Relaxed surfaces of La7O6C36 (P-31m)

Miller indices refer to the conventional cell with roughly a = 7.4 Å, c = 12.5 Å. A slab's termination, or an adsorbate's site, needn't be the most stable one. Unless it was free, the lattice is the bulk crystal's, which may come from another functional.

A (11-23) slab (144 C, 28 La and 24 O atoms), relaxed in r2SCAN+rVV10 with the first 80 atoms held:
196
Lattice="12.8304 0 0 -6.4152 16.7156 0 0 0 26.7967" pbc="T T F"
C 1.429 0.022 11.449
C 2.849 0.03 11.448
C 9.982 0.03 11.448
C 11.401 0.022 11.449
C 5.696 0.086 11.411
C 7.134 0.086 11.411
C -1.429 10.941 11.649
C 1.429 10.941 11.649
C -2.851 10.938 11.656
C 2.851 10.938 11.656
C 5.698 10.897 11.71
C 7.132 10.897 11.71
O 0 7.022 11.924
O 4.221 6.958 11.853
O 8.609 6.958 11.853
La 0 14.253 12.015
O 6.415 4.769 12.105
O 2.194 4.833 12.177
O 10.637 4.833 12.177
C 0.717 0.895 12.32
C 12.113 0.895 12.32
C 3.564 0.854 12.373
C 4.986 0.85 12.381
C 7.844 0.85 12.381
C 9.267 0.854 12.373
C -0.719 11.705 12.618
C 0.719 11.705 12.618
C -3.567 11.761 12.582
C 3.567 11.761 12.582
C 4.986 11.77 12.58
C 7.844 11.77 12.58
C 1.436 1.723 13.251
C 2.858 1.667 13.299
C 5.7 1.671 13.292
C 7.13 1.671 13.292
C 9.972 1.667 13.299
C 11.394 1.723 13.251
La 0 5.211 13.401
La 4.309 5.247 13.443
La 8.522 5.247 13.443
La 0 9.043 13.395
La 4.309 9.006 13.354
La 8.522 9.006 13.354
C -1.436 12.531 13.546
C 1.436 12.531 13.546
C -2.858 12.586 13.498
C 2.858 12.586 13.498
C 5.7 12.582 13.504
C 7.13 12.582 13.504
C -0.719 2.548 14.178
C 0.719 2.548 14.178
C 3.567 2.492 14.215
C 4.986 2.484 14.216
C 7.844 2.484 14.216
C 9.264 2.492 14.215
C -4.986 13.403 14.416
C -3.564 13.4 14.423
C 3.564 13.4 14.423
C 4.986 13.403 14.416
C -0.717 13.359 14.477
C 0.717 13.359 14.477
O -2.194 9.42 14.62
O 2.194 9.42 14.62
O 6.415 9.484 14.691
La 0 0 14.782
O 0 7.231 14.872
O 4.221 7.295 14.944
O 8.609 7.295 14.944
C 1.429 3.312 15.148
C 2.851 3.316 15.14
C 9.979 3.316 15.14
C 11.401 3.312 15.148
C 5.698 3.357 15.087
C 7.132 3.357 15.087
C -2.849 14.223 15.349
C -1.429 14.232 15.347
C 1.429 14.232 15.347
C 2.849 14.223 15.349
C 5.696 14.167 15.385
C 7.134 14.167 15.385
La 0 5.11 8.195
La 4.271 5.092 8.183
La 8.56 5.092 8.183
C 5.703 7.332 8.275
C 7.127 7.332 8.275
C -1.424 7.378 8.258
C 1.424 7.378 8.258
C 2.842 7.37 8.251
C 9.988 7.37 8.251
La 6.415 11.621 8.677
C 3.544 8.449 8.866
C 5.001 8.411 8.893
C 7.829 8.411 8.893
C 9.287 8.449 8.866
C -0.727 8.472 8.855
C 0.727 8.472 8.855
C -1.51 14.117 8.991
C 1.51 14.117 8.991
C -2.759 14.054 9.091
C 2.759 14.054 9.091
O 6.415 4.832 9.172
O 2.138 4.887 9.237
O 10.692 4.887 9.237
C 5.726 13.764 9.294
C 7.105 13.764 9.294
C -0.708 15.12 9.563
C 0.708 15.12 9.563
O 4.266 3.207 9.719
O 8.564 3.207 9.719
C -2.853 9.366 9.717
C -1.422 9.378 9.714
C 1.422 9.378 9.714
C 2.853 9.366 9.717
O 0 3.267 9.784
C 5.691 9.263 9.809
C 7.139 9.263 9.809
C -3.604 14.898 9.819
C 3.604 14.898 9.819
C -5.006 14.829 9.893
C 5.006 14.829 9.893
La 6.415 2.968 10.548
C -1.445 15.983 10.464
C 1.445 15.983 10.464
La 2.148 3.004 10.605
La 10.682 3.004 10.605
C -5.706 15.806 10.643
C 5.706 15.806 10.643
C -2.861 15.883 10.566
C 2.861 15.883 10.566
C 4.982 10.118 10.729
C 7.848 10.118 10.729
C -3.556 10.154 10.698
C -0.716 10.156 10.692
C 0.716 10.156 10.692
C 3.556 10.154 10.698
La 6.415 6.717 10.807
La -2.135 6.766 10.773
La 2.135 6.766 10.773
La -2.135 7.487 16.024
La 2.135 7.487 16.024
La 6.415 7.537 15.99
C -0.716 4.097 16.105
C 0.716 4.097 16.105
C 3.556 4.099 16.099
C 4.982 4.136 16.068
C 7.848 4.136 16.068
C 9.274 4.099 16.099
La -2.148 11.249 16.191
La 2.148 11.249 16.191
La 6.415 11.285 16.248
C -3.555 15.086 16.231
C 3.555 15.086 16.231
C -0.709 15.163 16.154
C 0.709 15.163 16.154
C -4.97 14.986 16.333
C 4.97 14.986 16.333
C -1.41 16.14 16.904
C 1.41 16.14 16.904
C 5.691 4.991 16.988
C 7.139 4.991 16.988
O 0 10.986 17.012
C -2.811 16.071 16.978
C 2.811 16.071 16.978
C -1.422 4.876 17.083
C 1.422 4.876 17.083
C 2.853 4.887 17.08
C 9.977 4.887 17.08
O 4.266 11.047 17.078
O 8.564 11.047 17.078
C -5.707 15.849 17.233
C 5.707 15.849 17.233
C 5.726 0.49 17.502
C 7.105 0.49 17.502
O -2.138 9.366 17.559
O 2.138 9.366 17.559
O 6.415 9.421 17.625
C 2.759 0.2 17.706
C 10.071 0.2 17.706
C 1.51 0.137 17.805
C 11.321 0.137 17.805
C -0.727 5.782 17.942
C 0.727 5.782 17.942
C 3.544 5.804 17.93
C 5.001 5.843 17.904
C 7.829 5.843 17.904
C 9.287 5.804 17.93
La 6.415 2.632 18.119
C -1.424 6.876 18.538
C 1.424 6.876 18.538
C 2.842 6.883 18.545
C 5.703 6.922 18.522
C 7.127 6.922 18.522
C 9.988 6.883 18.545
La 0 9.144 18.602
La 4.271 9.161 18.614
La 8.56 9.161 18.614

A (21-30) slab (180 C, 35 La and 30 O atoms), relaxed in r2SCAN+rVV10 with the first 92 atoms held:
245
Lattice="12.4878 0 0 0 19.5988 0 0 0 27.5624" pbc="T T F"
C 2.305 0.461 11.646
C 10.183 0.459 11.647
C 2.239 6.997 11.653
C 10.249 6.998 11.657
C 2.305 13.528 11.664
C 10.183 13.53 11.665
La 7.677 12.16 11.9
O 7.146 18.605 11.903
La 4.81 18.7 11.936
O 5.342 12.084 11.966
C 2.231 4.207 12.192
C 10.256 4.207 12.192
C 2.239 10.73 12.193
C 10.249 10.732 12.191
C 2.239 17.266 12.196
C 10.249 17.263 12.195
C 2.305 2.81 12.462
C 10.183 2.81 12.46
C 2.231 9.335 12.456
C 10.256 9.335 12.456
C 2.231 15.87 12.468
C 10.256 15.87 12.468
La 0 1.4 12.732
O 5.342 7.921 12.669
La 4.81 14.459 12.696
La 7.677 7.94 12.768
O 7.146 14.478 12.795
C 2.231 6.528 12.996
C 10.256 6.528 12.996
C 2.231 13.063 13.008
C 10.256 13.064 13.008
C 2.305 19.589 13.005
C 10.183 19.588 13.002
C 2.239 5.135 13.269
C 10.249 5.132 13.268
C 2.239 11.666 13.274
C 10.249 11.669 13.272
C 2.231 18.192 13.272
C 10.256 18.192 13.272
La 7.677 3.698 13.528
O 7.146 10.314 13.499
O 5.342 3.794 13.561
La 4.81 10.238 13.564
C 2.305 2.341 13.817
C 10.183 2.339 13.819
C 2.305 8.868 13.799
C 10.183 8.871 13.8
C 2.239 15.401 13.808
C 10.249 15.402 13.811
C 2.305 0.929 14.089
C 10.183 0.931 14.09
C 2.305 7.46 14.07
C 10.183 7.458 14.072
C 2.239 13.997 14.078
C 10.249 13.997 14.081
O 7.146 6.006 14.328
La 7.677 19.16 14.325
La 4.81 6.101 14.361
O 5.342 19.084 14.391
C 2.239 4.667 14.621
C 10.249 4.664 14.62
C 2.231 11.206 14.617
C 10.256 11.206 14.617
C 2.239 17.729 14.617
C 10.249 17.732 14.615
C 2.231 3.271 14.893
C 10.256 3.271 14.893
C 2.305 9.81 14.887
C 10.183 9.81 14.884
C 2.231 16.335 14.881
C 10.256 16.335 14.881
La 4.81 1.86 15.121
O 5.342 14.92 15.094
O 7.146 1.879 15.22
La 0 8.399 15.157
La 7.677 14.939 15.193
C 2.231 0.464 15.433
C 10.256 0.464 15.433
C 2.305 6.989 15.43
C 10.183 6.989 15.427
C 2.231 13.528 15.421
C 10.256 13.528 15.421
C 2.231 5.593 15.697
C 10.256 5.593 15.697
C 2.239 12.135 15.694
C 10.249 12.132 15.693
C 2.239 18.666 15.699
C 10.249 18.668 15.696
O 7.146 17.314 15.923
La 7.677 10.698 15.953
O 5.342 10.793 15.986
La 4.81 17.238 15.989
La 4.536 1.139 7.624
La 12.19 9.148 7.613
La 12.3 14.02 7.705
C 10.327 12.141 8.118
La 7.836 13.422 8.145
O 5.454 13.207 8.175
C 1.991 5.529 8.324
C 10.128 5.544 8.257
C 1.325 12.146 8.296
C 10.366 10.754 8.387
C 3.472 18.64 8.435
C 9.775 18.561 8.351
C 2.163 4.315 8.506
C 10.026 4.313 8.514
C 9.934 17.342 8.517
C 1.335 10.785 8.569
C 3.227 17.283 8.616
C 9.807 1.449 8.92
C 1.74 7.988 8.938
C 10.357 7.981 8.917
C 10.176 14.447 8.942
C 2.006 14.48 8.931
C 2.639 1.381 8.978
La 4.735 15.332 8.982
La 7.932 9.34 9.084
C 9.904 0.088 9.193
O 5.817 1.85 9.192
C 1.945 6.628 9.208
C 10.267 6.611 9.185
O 5.545 9.404 9.173
C 10.302 13.052 9.241
O 7.084 15.267 9.226
C 2.757 0.003 9.282
C 1.906 13.08 9.256
La 4.784 11.522 9.521
La 7.658 5.176 9.723
C 10.432 10.292 9.747
O 7.306 11.635 9.662
C 2.199 3.685 9.763
C 10.166 3.702 9.774
C 1.863 10.292 9.799
C 10.162 16.747 9.78
C 2.481 16.808 9.757
C 2.316 2.295 10.007
C 10.082 2.31 10.007
O 5.424 5.326 10.001
C 1.945 8.865 10.038
C 10.422 8.866 10.026
C 2.208 15.398 10.005
C 10.227 15.36 10.027
La 4.797 7.509 10.315
O 7.267 7.476 10.421
La 7.544 1.111 10.587
C 2.13 6.07 10.572
C 10.278 6.07 10.566
C 2.151 12.594 10.588
C 10.3 12.588 10.596
C 2.367 19.111 10.576
C 10.143 19.128 10.556
C 2.169 4.667 10.833
C 10.284 4.676 10.828
C 2.31 17.725 10.842
C 10.211 17.732 10.834
C 2.116 11.204 10.856
C 10.348 11.202 10.857
La 4.831 3.267 11.147
La 7.657 16.304 11.167
O 7.291 3.508 11.251
O 5.297 16.245 11.3
C 2.304 1.858 11.372
C 10.16 1.864 11.372
C 2.19 8.401 11.371
C 10.288 8.409 11.381
C 2.241 14.933 11.38
C 10.233 14.926 11.394
O 5.632 1.266 12.015
C 2.183 2.801 16.246
C 2.292 9.343 16.244
C 2.124 15.859 16.228
C 10.275 15.857 16.234
C 10.322 2.807 16.251
C 10.182 9.339 16.254
C 2.186 1.407 16.507
C 10.325 1.414 16.512
C 2.294 7.934 16.518
C 10.172 7.939 16.517
C 2.107 14.469 16.496
C 10.294 14.468 16.496
O 7.273 13.104 16.594
O 5.262 6.439 16.682
La 7.689 6.468 16.714
O 7.008 8.698 16.844
La 4.841 13.031 16.872
C 10.271 11.659 17.04
C 2.111 18.187 17.04
C 10.311 18.189 17.043
C 2.221 5.124 17.062
C 10.327 5.14 17.063
C 2.135 11.667 17.051
C 2.176 3.726 17.337
C 10.359 3.733 17.335
La 4.787 8.808 17.337
C 2.182 10.266 17.323
C 10.209 10.261 17.337
C 2.027 16.792 17.309
C 10.277 16.797 17.329
O 5.225 2.281 17.45
La 7.715 2.298 17.58
O 7.044 4.51 17.828
C 1.858 14.019 17.843
C 2.196 0.956 17.86
C 10.324 0.967 17.866
C 2.369 7.504 17.893
C 10.12 7.515 17.888
C 10.279 14.008 17.86
O 5.3 18.057 18.01
La 4.817 4.582 18.091
C 2.352 6.107 18.12
C 10.241 6.113 18.125
C 1.911 12.614 18.096
C 10.375 12.592 18.12
C 2.102 19.162 18.096
C 10.301 19.168 18.096
La 7.66 18.015 18.183
C 2.333 3.171 18.71
C 10.302 3.184 18.711
C 2.296 9.743 18.705
C 9.871 9.765 18.668
C 1.788 16.257 18.662
C 10.145 16.276 18.691
O 6.989 0.474 18.819
O 5.663 13.02 18.836
C 9.797 8.396 18.936
C 1.589 14.901 18.921
La 4.689 0.458 18.977
C 2.431 1.811 18.967
C 10.228 1.817 18.985
C 2.599 8.385 18.969
La 7.827 13.231 19.005
C 10.067 14.9 18.968
C 2.446 5.481 19.369
C 10.181 5.494 19.379
C 1.644 12.034 19.394
C 2.029 18.558 19.369
C 10.213 18.566 19.352
C 2.001 10.816 19.538
C 10.061 12.082 19.455
C 1.799 17.349 19.544
C 2.541 4.258 19.62
C 10.22 4.278 19.601
C 9.551 10.85 19.567
C 10.041 17.35 19.63
La 12.09 13.669 19.931

A (2-1-13) slab (144 C, 28 La and 24 O atoms), relaxed in r2SCAN+rVV10 with the first 71 atoms held:
196
Lattice="12.8304 0 0 6.4152 16.7156 0 0 0 26.5825" pbc="T T F"
C 0.717 1.856 11.518
C 12.113 1.856 11.518
C 3.564 1.914 11.552
C 4.986 1.921 11.555
C 7.844 1.921 11.555
C 9.267 1.914 11.552
La 8.522 11.27 11.642
La 12.83 11.306 11.601
La 17.139 11.27 11.642
C 9.982 7.72 11.763
C 11.401 7.718 11.754
C 14.259 7.718 11.754
C 15.679 7.72 11.763
C 5.696 7.763 11.814
C 7.134 7.763 11.814
La 12.83 4.405 12.12
C 5.696 1.048 12.426
C 7.134 1.048 12.426
C 1.429 1.093 12.486
C 2.849 1.09 12.477
C 9.982 1.09 12.477
C 11.401 1.093 12.486
La 6.415 14.22 12.639
La 10.724 14.256 12.598
La 14.937 14.256 12.598
C 3.564 6.897 12.688
C 4.986 6.889 12.686
C 7.844 6.889 12.686
C 9.267 6.897 12.688
C 12.113 6.954 12.723
C 13.547 6.954 12.723
O 8.609 13.047 13.157
O 12.83 12.984 13.228
O 17.052 13.047 13.157
C 4.979 0.222 13.354
C 7.851 0.222 13.354
C 0.715 0.269 13.4
C 3.557 0.276 13.404
C 9.273 0.276 13.404
C 12.115 0.269 13.4
C 2.858 6.072 13.604
C 5.7 6.079 13.607
C 7.13 6.079 13.607
C 9.972 6.072 13.604
C 11.394 6.126 13.653
C 14.267 6.126 13.653
O 12.83 10.08 13.779
O 4.221 10.016 13.851
O 8.609 10.016 13.851
C 12.113 16.11 14.285
C 13.547 16.11 14.285
C 7.844 16.175 14.322
C 9.267 16.167 14.319
C 16.394 16.167 14.319
C 17.816 16.175 14.322
La 6.415 8.844 14.368
La 10.724 8.807 14.409
La 14.937 8.807 14.409
C 3.567 5.258 14.53
C 4.986 5.256 14.521
C 7.844 5.256 14.521
C 9.264 5.258 14.53
C 12.111 5.301 14.581
C 13.55 5.301 14.581
La 6.415 1.943 14.887
C 7.134 15.301 15.193
C 9.982 15.344 15.245
C 15.679 15.344 15.245
C 18.526 15.301 15.193
C 11.401 15.346 15.253
C 14.259 15.346 15.253
La 6.415 7.656 7.889
C 12.203 5.566 8.383
C 13.458 5.566 8.383
C 10.027 11.204 8.356
C 11.37 11.178 8.36
C 14.291 11.178 8.36
C 15.634 11.204 8.356
La 6.415 13.857 8.447
C 3.613 5.815 8.546
C 9.217 5.815 8.546
O 8.596 14.847 8.54
O 17.065 14.847 8.54
C 4.969 5.853 8.647
C 7.861 5.853 8.647
C 5.731 11.458 8.722
C 7.1 11.458 8.722
O 12.83 14.66 8.749
La 10.676 13.603 8.84
La 14.985 13.603 8.84
C 11.363 4.637 9.023
C 14.298 4.637 9.023
C 12.118 10.141 8.96
C 13.543 10.141 8.96
C 9.263 10.194 8.99
C 16.398 10.194 8.99
C 2.885 4.735 9.118
C 9.946 4.735 9.118
C 4.999 10.273 9.071
C 7.832 10.273 9.071
C 5.698 4.793 9.268
C 7.132 4.793 9.268
C 12.107 3.579 9.664
C 13.554 3.579 9.664
C 9.972 9.283 9.845
C 11.402 9.268 9.837
C 14.258 9.268 9.837
C 15.689 9.283 9.845
C 3.573 3.74 9.877
C 9.257 3.74 9.877
C 4.992 3.759 9.921
C 7.839 3.759 9.921
C 5.696 9.359 9.936
C 7.134 9.359 9.936
La 8.549 16.437 10.076
La 12.83 16.423 10.086
La 17.112 16.437 10.076
C 1.436 2.666 10.546
C 11.395 2.666 10.546
O 6.415 15.315 10.451
O 10.654 15.472 10.521
O 15.007 15.472 10.521
C 2.858 2.761 10.641
C 9.973 2.761 10.641
C 5.704 2.783 10.68
C 7.126 2.783 10.68
C 3.56 8.501 10.812
C 4.98 8.524 10.846
C 7.85 8.524 10.846
C 9.27 8.501 10.812
C 12.118 8.487 10.789
C 13.543 8.487 10.789
O 10.739 12.445 11.16
O 14.922 12.445 11.16
O 6.415 12.083 11.755
La 8.577 11.838 15.255
La 12.83 11.822 15.298
La 17.083 11.838 15.255
C 11.403 4.412 15.432
C 14.258 4.412 15.432
C 2.846 4.44 15.458
C 9.985 4.44 15.458
C 5.693 4.546 15.547
C 7.137 4.546 15.547
O 10.695 10.745 15.712
O 14.966 10.745 15.712
O 6.415 10.764 15.661
C 12.12 3.482 16.246
C 13.541 3.482 16.246
C 7.845 14.493 16.168
C 9.276 14.535 16.208
C 12.115 14.538 16.217
C 13.546 14.538 16.217
C 16.385 14.535 16.208
C 17.816 14.493 16.168
C 3.548 3.595 16.363
C 9.283 3.595 16.363
C 4.966 3.719 16.489
C 7.865 3.719 16.489
O 6.415 7.8 16.497
O 10.668 7.763 16.527
O 14.993 7.763 16.527
C 1.409 2.496 16.991
C 11.422 2.496 16.991
C 5.689 13.559 17.033
C 7.141 13.559 17.033
C 2.806 2.586 17.087
C 10.025 2.586 17.087
La 4.286 7.087 17.061
La 8.544 7.087 17.061
La 12.83 7.122 17.05
C 9.975 13.651 17.1
C 11.414 13.664 17.108
C 14.247 13.664 17.108
C 15.686 13.651 17.1
C 5.709 2.83 17.367
C 7.121 2.83 17.367
C 0.689 1.408 17.561
C 12.142 1.408 17.561
C 3.66 1.752 17.814
C 9.171 1.752 17.814
C 4.962 12.551 17.773
C 7.869 12.551 17.773
C 9.271 12.585 17.782
C 12.135 12.606 17.786
C 13.526 12.606 17.786
C 16.39 12.585 17.782
C 4.906 1.815 17.916
C 7.925 1.815 17.916
O 12.83 9.152 17.989
La 6.415 10.235 17.967
La 10.681 10.282 18.013
La 14.98 10.282 18.013
O 4.288 9.078 18.066
O 8.543 9.078 18.066
La 6.415 15.943 18.147
